Relaxed point defects in MnTi3N4 (P4/mmm)

Each is one defect in a periodic cell, named by the atoms that it adds and removes. Nearby atoms may have rearranged, and its site needn't be the most stable one. Unless it was free, the lattice is the bulk crystal's, which may come from another functional.

One N vacancy (Mn10N39Ti30), relaxed in r2SCAN:
79
Lattice="2.9775 -8.9325 0 8.9325 2.9775 0 -5.955 2.9775 8.5526" pbc="T T T"
N 7.416 -7.449 0
Mn 8.933 -5.955 0
Mn 2.964 -5.936 0
Mn 5.975 -5.941 0
N 4.472 -4.494 0
N 7.451 -4.458 0
N 10.449 -4.461 0
Mn 2.978 -2.978 0
Mn 5.968 -2.977 0
Mn 8.932 -2.965 0
N 1.483 -1.461 0
N 4.474 -1.496 0
N 7.444 -1.489 0
N 10.413 -1.482 0
Mn 2.991 -0.02 0
Mn 5.955 -0.013 0
Mn 8.92 0 0
N 7.437 1.481 0
Mn 8.913 2.964 0
Ti 1.49 -7.438 2.113
N 2.985 -5.96 2.146
N 5.95 -5.963 2.146
Ti 1.502 -4.467 2.123
Ti 4.472 -4.467 2.113
Ti 7.443 -4.48 2.123
Ti 1.483 -1.488 2.113
Ti 4.453 -1.488 2.123
N 0.005 0.008 2.146
N 2.97 0.005 2.146
Ti 4.465 1.483 2.113
Ti 7.444 1.502 2.123
N 0 -2.972 2.175
N 2.978 -2.978 2.17
N 5.955 -2.983 2.175
N 8.939 -2.978 2.175
Ti 7.444 -1.489 2.16
N 5.949 0 2.175
Ti 1.489 1.489 2.245
N 5.955 2.978 2.17
Ti 0.004 -5.965 4.282
Ti 2.973 -5.946 4.271
N 1.486 -4.464 4.281
N 4.464 -4.469 4.272
N 7.446 -4.463 4.281
Ti 0.009 -2.973 4.282
Ti 2.978 -2.978 4.276
Ti 5.946 -2.982 4.282
N -1.491 -1.492 4.281
N 1.491 -1.486 4.272
N 4.469 -1.491 4.281
N 7.444 -1.489 4.272
Ti -0.009 -0.004 4.271
Ti 2.982 -0.009 4.271
Ti 5.951 0.009 4.282
N -1.486 1.487 4.271
N 1.489 1.489 4.281
N 4.463 1.491 4.271
Ti 2.987 2.982 4.271
Ti 5.955 2.978 4.276
Ti -1.489 -4.466 6.307
N -0.008 -5.95 6.406
Ti 1.488 -4.472 6.44
Ti 4.467 -4.453 6.429
N -0.005 -2.985 6.406
N 2.978 -2.978 6.382
N 5.96 -2.97 6.406
Ti -1.483 -1.489 6.44
Ti 1.488 -1.502 6.429
Ti 4.467 -1.483 6.44
N -2.978 0 6.382
N 0 -0.006 6.378
N 2.984 0 6.378
N 5.963 -0.005 6.406
Ti -1.502 1.489 6.43
Ti 1.489 1.489 6.393
Ti 4.48 1.488 6.43
N -0.006 2.978 6.378
N 2.978 2.983 6.378
Ti 4.461 4.467 6.44
